Relaxed surfaces of Sc7V9O24 (P1)

Miller indices refer to the conventional cell with roughly a = 8.3 Å, b = 8.3 Å, c = 8.3 Å, alpha = 109.8°, beta = 109.6°, gamma = 108.6°. A slab's termination, or an adsorbate's site, needn't be the most stable one. Unless it was free, the lattice is the bulk crystal's, which may come from another functional.

A (11-3) slab (72 O, 21 Sc and 27 V atoms, net moment 54 μB), relaxed in r2SCAN+U with the first 40 atoms held:
120
Lattice="13.4706 0 0 -6.6841 11.8056 0 0 0 22.4366" pbc="T T F"
O 11.368 3.057 9.012
O 8.332 3.223 9.007
O 10.022 5.947 8.987
O -0.508 6.217 9.235
O 10.207 0.162 9.304
O 4.957 3.374 9.326
O 6.402 5.762 9.305
O 12.898 0.17 9.4
O -1.626 8.71 9.373
O 3.435 6.042 9.534
O 1.42 8.802 9.539
O 4.702 9.139 9.568
Sc 8.472 1.239 9.798
V -0.466 4.182 9.799
Sc 1.47 6.72 9.781
Sc 8.22 6.754 9.802
V 5.077 7.133 9.845
V 2.957 10.102 9.823
V 3.169 4.064 9.995
V 9.937 4.068 9.952
V -0.19 9.988 10.003
V 6.486 9.97 10.021
V -2.115 6.89 10.146
Sc 1.19 1.015 10.198
Sc 4.825 1.4 10.188
V 11.567 1.368 10.19
Sc 6.766 3.947 10.199
Sc -3.286 9.816 10.181
O -5.15 10.735 10.445
O 2.898 2.151 10.494
O 1.334 4.735 10.541
O -1.708 11.176 10.491
O 1.292 11.194 10.553
O -0.221 2.467 10.715
O -3.85 7.905 10.733
O 6.789 8.019 10.652
O 6.755 1.898 10.808
O -1.998 4.921 10.92
O 9.863 2.259 10.966
O 8.457 5.013 10.964
O -5.101 11.034 6.244
O 3.22 2.005 6.275
O -1.895 10.987 6.362
O -0.349 1.97 6.565
O 6.317 2.194 6.633
O -3.276 8.005 6.628
O 10.132 2.116 6.696
O 8.206 4.907 6.7
O -2.048 5.166 6.679
O 4.927 11.22 6.685
O 5.145 4.772 6.759
O -0.526 7.925 6.775
V 3.168 0.146 7.05
Sc 8.207 2.84 7.013
Sc 1.502 2.72 7.113
V -1.697 3.21 7.104
V 9.716 6.192 7.088
Sc -4.869 9.205 7.103
V 6.18 0.316 7.161
Sc -0.003 0.027 7.278
V 10 0.236 7.276
V 4.599 2.92 7.325
V 6.592 5.895 7.281
V -0.408 6.064 7.259
V -1.837 9.274 7.359
Sc 3.519 5.836 7.509
O 5.021 7.299 7.545
Sc 1.176 8.834 7.527
Sc 4.862 9.338 7.546
O 1.681 6.769 7.571
O 2.869 9.963 7.585
O 8.107 0.755 7.763
O 7.991 7.272 7.783
O 0.056 4.164 7.872
O 2.854 3.977 7.969
O -0.116 10.346 8.038
O 6.81 9.774 8.051
O 4.634 0.982 8.214
O 1.657 1.073 8.223
O -3.538 10.189 8.221
O 4.623 7.131 11.718
O 3.215 9.851 11.718
O 1.644 7.136 11.759
O 3.511 4.131 12.036
O -0.326 9.709 12.042
O 6.26 10.239 11.96
O 11.834 0.856 12.133
O -1.795 7.342 12.096
O 6.163 4.017 12.221
O 1.37 0.855 12.427
O 4.548 1.344 12.416
O -3.214 10.064 12.399
V 2.819 2.333 12.476
Sc -5.236 10.606 12.469
V -1.55 11.19 12.47
V 6.265 8.172 12.603
V -0.242 2.234 12.711
Sc 1.762 5.216 12.715
V -3.659 7.921 12.714
Sc 1.507 10.698 12.674
V 6.6 2.103 12.769
V 4.832 5.46 12.828
V 4.567 10.79 12.822
Sc 10.113 1.974 12.942
Sc -1.871 5.324 12.922
Sc 0.141 7.848 12.871
V 3.201 8.061 12.852
Sc 7.977 4.966 12.957
O 6.721 0.262 13.239
O 1.278 3.265 13.223
O 8.124 8.673 13.186
O 8.289 2.923 13.345
O -1.78 3.264 13.32
O 6.519 6.327 13.309
O 9.739 0.054 13.44
O 9.703 6.069 13.354
O -0.046 5.907 13.492
O 4.762 9.004 13.597
O 3.292 6.17 13.69
O 1.642 8.918 13.694

A (11-3) slab with H added as an adsorbate (1 H, 72 O, 21 Sc and 27 V atoms, net moment 55 μB), relaxed in r2SCAN+U with the first 40 atoms held:
121
Lattice="13.4706 0 0 -6.6841 11.8056 0 0 0 22.4366" pbc="T T F"
O -5.101 11.034 6.243
O 3.22 2.005 6.274
O -1.895 10.987 6.361
O -0.349 1.97 6.563
O 6.317 2.194 6.632
O -3.276 8.005 6.627
O 10.132 2.116 6.695
O 8.206 4.907 6.699
O -2.048 5.166 6.678
O 4.927 11.22 6.684
O 5.145 4.772 6.758
O -0.526 7.925 6.774
V 3.168 0.146 7.049
Sc 8.207 2.84 7.012
Sc 1.502 2.72 7.112
V -1.697 3.21 7.103
V 9.716 6.192 7.087
Sc -4.869 9.205 7.102
V 6.18 0.316 7.16
Sc -0.003 0.027 7.277
V 10 0.236 7.275
V 4.599 2.92 7.324
V 6.592 5.895 7.28
V -0.408 6.064 7.258
V -1.837 9.274 7.358
Sc 3.519 5.836 7.508
O 5.021 7.299 7.544
Sc 1.176 8.834 7.526
Sc 4.862 9.338 7.545
O 1.681 6.769 7.57
O 2.869 9.963 7.584
O 8.107 0.755 7.762
O 7.991 7.272 7.782
O 0.056 4.164 7.871
O 2.854 3.977 7.968
O 6.81 9.774 8.05
O -0.116 10.346 8.037
O 4.634 0.982 8.213
O 1.657 1.073 8.222
O -3.538 10.189 8.22
O 11.367 3.067 9.01
O 8.326 3.239 8.984
O 10.026 5.928 8.998
O 10.205 0.143 9.283
O 6.391 5.792 9.297
O -0.472 6.243 9.269
O 12.906 0.123 9.438
O 4.925 3.406 9.372
O -1.654 8.713 9.4
O 3.483 6.034 9.514
O 1.436 8.746 9.534
O 4.652 9.142 9.535
Sc 8.438 1.216 9.768
V -0.442 4.206 9.798
Sc 1.5 6.683 9.764
Sc 8.211 6.781 9.772
V 5.085 7.196 9.828
V 2.917 10.111 9.798
V 9.935 4.065 9.95
V 3.154 4.069 10.012
V -0.182 9.998 10.006
V 6.522 9.992 10.013
Sc 1.176 0.965 10.213
V 11.574 1.35 10.185
Sc 4.768 1.466 10.195
Sc 6.739 3.932 10.182
V -2.099 6.914 10.152
Sc -3.216 9.834 10.197
O 2.83 2.177 10.507
O -5.048 10.743 10.502
O -1.756 11.247 10.507
O 1.299 11.181 10.52
O 1.324 4.735 10.578
O 6.793 8.087 10.57
O 6.743 1.903 10.738
O -0.217 2.457 10.705
O -3.861 7.918 10.734
O -1.983 4.913 10.92
O 9.837 2.25 10.955
O 8.437 5.017 10.969
O 4.641 7.126 11.733
O 3.219 9.879 11.701
O 1.701 7.123 11.761
O -0.315 9.712 11.999
O 6.285 10.248 11.953
O 11.791 0.848 12.096
O 3.523 4.253 12.065
O -1.781 7.34 12.084
O 6.17 4.035 12.193
O 4.655 1.385 12.399
O 1.248 0.807 12.487
V 2.742 2.318 12.529
O -3.171 10.031 12.463
Sc -5.196 10.611 12.497
V -1.562 11.243 12.475
V 6.278 8.198 12.576
V 6.575 2.074 12.734
V -0.23 2.211 12.713
Sc 1.7 5.159 12.657
V -3.648 7.923 12.706
Sc 1.509 10.705 12.672
V 4.917 5.415 12.771
Sc 0.156 7.852 12.825
V 3.226 8.139 12.787
V 4.576 10.831 12.794
Sc 10.09 1.98 12.93
Sc 8.012 4.961 12.944
Sc -1.865 5.298 12.921
O 6.759 0.25 13.239
O 8.12 8.65 13.169
O 8.274 2.933 13.337
O -1.825 3.256 13.324
O 1.184 3.333 13.28
O 6.542 6.338 13.292
O 9.726 6.062 13.353
O 9.741 0.046 13.453
O -0.035 5.934 13.489
O 4.768 9.026 13.578
O 1.662 8.916 13.68
O 3.31 6.245 13.831
H 3.326 6.32 14.79
